Relaxed structures: Im-3m Ta(110) on Pnma NdRhO3(001)

6 cells of Ta(110) on 1 of NdRhO3(001), with [1-1-1] along [100]; the film is strained by +2.1% and −3.7% in the plane and +1.1% along its normal. The learned potential PET-MAD placed the film on the substrate, for up to three pairs of terminations. DFT then relaxed up to 6 Å on each side of the interface, with the rest of the substrate held and the rest of the film rigid, and the same atoms of each slab alone.

The interface (18 Nd, 54 O, 18 Rh and 30 Ta atoms), relaxed in r2SCAN+rVV10:
120
Lattice="5.8228 0 0 0 7.7688 0 0 0 48" pbc="T T F"
O 1.849 0.172 6.562
O 1.847 3.721 6.563
O 0.108 5.828 7.076
Nd 3.103 1.947 7.319
Nd 2.547 5.83 7.392
Rh 0.152 3.9 7.583
Rh 0.153 7.757 7.582
O 5.562 1.943 7.769
O 4.069 4.226 8.475
O 4.074 7.425 8.476
O 1.174 4.271 9.261
O 1.185 7.366 9.252
O 2.72 1.943 9.604
Nd 5.373 5.827 10.042
Rh 2.927 0.002 10.181
Nd 0.366 1.942 10.228
Rh 2.928 3.882 10.181
O 3.078 5.827 10.764
O 4.708 0.373 11.198
O 4.704 3.51 11.2
O 1.77 0.408 11.915
O 1.77 3.476 11.915
O 0.194 5.827 12.315
Nd 3.357 1.942 12.767
Rh 0 0 12.901
Rh 0 3.884 12.901
Nd 2.465 5.827 13.036
O 5.629 1.942 13.488
O 4.053 4.293 13.887
O 4.053 7.36 13.887
O 1.142 4.293 14.586
O 1.142 7.36 14.586
O 2.717 1.942 14.986
Nd 5.377 5.827 15.438
Rh 2.911 0 15.572
Rh 2.911 3.884 15.572
Nd 0.446 1.942 15.707
O 3.106 5.827 16.159
O 4.681 0.408 16.558
O 4.681 3.476 16.558
O 1.77 0.408 17.258
O 1.77 3.476 17.258
O 0.194 5.827 17.657
Nd 3.357 1.942 18.109
Rh 0 0 18.244
Rh 0 3.884 18.244
Nd 2.465 5.827 18.378
O 5.629 1.942 18.83
O 4.053 4.293 19.23
O 4.053 7.36 19.23
O 1.142 4.293 19.929
O 1.142 7.36 19.929
O 2.717 1.942 20.328
Nd 5.377 5.827 20.78
Rh 2.911 0 20.915
Rh 2.911 3.884 20.915
Nd 0.446 1.942 21.049
O 3.106 5.827 21.501
O 4.681 0.408 21.901
O 4.681 3.476 21.901
O 1.77 0.408 22.6
O 1.77 3.476 22.6
O 0.194 5.827 22.999
Nd 3.357 1.942 23.451
Rh 0 0 23.586
Rh 0 3.884 23.586
Nd 2.465 5.827 23.72
O 5.629 1.942 24.172
O 4.069 7.365 24.549
O 4.087 4.296 24.568
O 1.107 4.279 25.286
O 1.094 7.341 25.259
O 2.619 1.917 25.68
Rh 2.894 0.002 26.183
Rh 2.934 3.825 26.215
Nd 5.431 5.854 26.323
Nd 0.341 1.965 26.425
O 3.14 5.802 26.66
O 4.584 0.369 27.271
O 4.588 3.519 27.424
O 1.689 0.221 27.887
O 1.779 3.486 27.875
Nd 3.242 1.81 28.531
Nd 2.392 5.671 28.756
O 0.047 5.855 28.831
Rh 5.155 4.248 29.791
Rh 0.457 7.652 29.88
O 4.232 2.428 30.547
O 3.333 7.086 30.676
O 2.316 4.43 30.793
Ta 4.803 0.196 31.829
Ta 1.872 0.126 31.895
Ta 0.798 5.308 31.891
Ta 3.78 5.402 31.916
Ta 2.754 2.767 31.975
Ta 5.688 2.751 31.951
Ta 0.739 1.374 34.243
Ta 3.655 1.371 34.238
Ta 4.619 3.966 34.248
Ta 5.576 6.56 34.224
Ta 1.692 3.975 34.283
Ta 2.662 6.544 34.261
Ta 1.655 0.059 36.599
Ta 4.566 0.059 36.599
Ta 2.625 2.649 36.599
Ta 5.537 2.649 36.599
Ta 0.684 5.239 36.599
Ta 3.596 5.239 36.599
Ta 0.687 1.357 38.979
Ta 3.599 1.357 38.979
Ta 1.658 3.947 38.979
Ta 4.569 3.947 38.979
Ta 2.628 6.537 38.979
Ta 5.54 6.537 38.979
Ta 1.662 0.065 41.218
Ta 4.573 0.065 41.218
Ta 2.632 2.655 41.218
Ta 5.544 2.655 41.218
Ta 0.691 5.244 41.218
Ta 3.603 5.244 41.218

The slab of Pnma NdRhO3(001) alone (18 Nd, 54 O and 18 Rh atoms), relaxed in r2SCAN+rVV10:
90
Lattice="5.8228 0 0 0 7.7688 0 0 0 38.4" pbc="T T F"
O 1.849 0.172 7.501
O 1.847 3.721 7.501
O 0.108 5.828 8.014
Nd 3.103 1.947 8.258
Nd 2.547 5.83 8.331
Rh 0.152 3.9 8.521
Rh 0.153 7.757 8.52
O 5.562 1.943 8.708
O 4.069 4.226 9.414
O 4.074 7.425 9.414
O 1.174 4.271 10.2
O 1.185 7.366 10.191
O 2.72 1.943 10.543
Nd 5.373 5.827 10.98
Rh 2.927 0.002 11.12
Rh 2.928 3.882 11.119
Nd 0.366 1.942 11.167
O 3.078 5.827 11.703
O 4.708 0.373 12.136
O 4.704 3.51 12.139
O 1.77 0.408 12.854
O 1.77 3.476 12.854
O 0.194 5.827 13.254
Nd 3.357 1.942 13.706
Rh 0 0 13.84
Rh 0 3.884 13.84
Nd 2.465 5.827 13.975
O 5.629 1.942 14.426
O 4.053 4.293 14.826
O 4.053 7.36 14.826
O 1.142 4.293 15.525
O 1.142 7.36 15.525
O 2.717 1.942 15.925
Nd 5.377 5.827 16.377
Rh 2.911 0 16.511
Rh 2.911 3.884 16.511
Nd 0.446 1.942 16.646
O 3.106 5.827 17.097
O 4.681 0.408 17.497
O 4.681 3.476 17.497
O 1.77 0.408 18.196
O 1.77 3.476 18.196
O 0.194 5.827 18.596
Nd 3.357 1.942 19.048
Rh 0 0 19.182
Rh 0 3.884 19.182
Nd 2.465 5.827 19.317
O 5.629 1.942 19.768
O 4.053 4.293 20.168
O 4.053 7.36 20.168
O 1.142 4.293 20.867
O 1.142 7.36 20.867
O 2.717 1.942 21.267
Nd 5.377 5.827 21.719
Rh 2.911 0 21.853
Rh 2.911 3.884 21.853
Nd 0.446 1.942 21.988
O 3.106 5.827 22.439
O 4.681 0.408 22.839
O 4.681 3.476 22.839
O 1.77 0.408 23.538
O 1.77 3.476 23.538
O 0.194 5.827 23.938
Nd 3.357 1.942 24.39
Rh 0 0 24.524
Rh 0 3.884 24.524
Nd 2.465 5.827 24.659
O 5.629 1.942 25.111
O 4.065 4.312 25.532
O 4.063 7.341 25.53
O 1.134 4.301 26.201
O 1.138 7.352 26.201
O 2.711 1.944 26.603
Nd 5.422 5.827 27.125
Rh 2.888 0.003 27.206
Rh 2.884 3.885 27.205
Nd 0.468 1.943 27.343
O 3.128 5.827 27.795
O 4.67 0.383 28.061
O 4.644 3.462 28.079
O 1.7 0.4 28.863
O 1.691 3.504 28.858
O 0.252 5.84 29.523
Rh 5.615 3.88 29.747
Rh 5.618 0.038 29.756
Nd 3.279 1.961 29.856
Nd 2.638 5.847 30.004
O 5.611 1.958 30.314
O 3.875 4.079 30.715
O 3.878 7.614 30.721

The strained slab of Im-3m Ta(110) alone (30 Ta atoms), relaxed in r2SCAN+rVV10:
30
Lattice="5.8228 0 0 0 7.7688 0 0 0 22.4" pbc="T T F"
Ta 1.816 0.038 6.611
Ta 4.727 0.038 6.611
Ta 2.786 2.627 6.611
Ta 5.697 2.627 6.611
Ta 0.845 5.217 6.611
Ta 3.757 5.217 6.61
Ta 0.846 1.332 8.865
Ta 3.757 1.332 8.865
Ta 1.816 3.922 8.865
Ta 4.727 3.922 8.865
Ta 2.786 6.511 8.865
Ta 5.698 6.511 8.865
Ta 1.816 0.036 11.201
Ta 4.727 0.036 11.201
Ta 2.786 2.626 11.201
Ta 5.697 2.626 11.201
Ta 0.845 5.216 11.201
Ta 3.757 5.216 11.201
Ta 0.848 1.335 13.581
Ta 3.76 1.335 13.581
Ta 1.819 3.924 13.581
Ta 4.73 3.924 13.581
Ta 2.789 6.514 13.581
Ta 5.701 6.514 13.581
Ta 1.823 0.042 15.819
Ta 4.734 0.042 15.819
Ta 2.793 2.632 15.819
Ta 5.705 2.632 15.819
Ta 0.852 5.221 15.819
Ta 3.764 5.221 15.819
